Relaxed structures: TaCo6Ga

In TaCo6Ga, a fraction x of the Ga atoms was replaced by Al. Every composition used one cell of 16 atoms with 2 of these sites, and the atoms and the lattice relaxed.

TaCo6Ga (P4/mmm), spin-polarized, relaxed in PBEsol (VASP):
{"group": "P4/mmm", "cell": {"a": 3.598, "c": 6.993}, "sites": [["Co", "1c", 0.5, 0.5, 0], ["Co", "1d", 0.5, 0.5, 0.5], ["Co", "4i", 0, 0.5, 0.2584], ["Ga", "1b", 0, 0, 0.5], ["Ta", "1a", 0, 0, 0]]}

TaCo6Al (P4/mmm), spin-polarized, relaxed in PBEsol (VASP):
{"group": "P4/mmm", "cell": {"a": 3.599, "c": 6.955}, "sites": [["Al", "1b", 0, 0, 0.5], ["Co", "1c", 0.5, 0.5, 0], ["Co", "1d", 0.5, 0.5, 0.5], ["Co", "4i", 0, 0.5, 0.2593], ["Ta", "1a", 0, 0, 0]]}
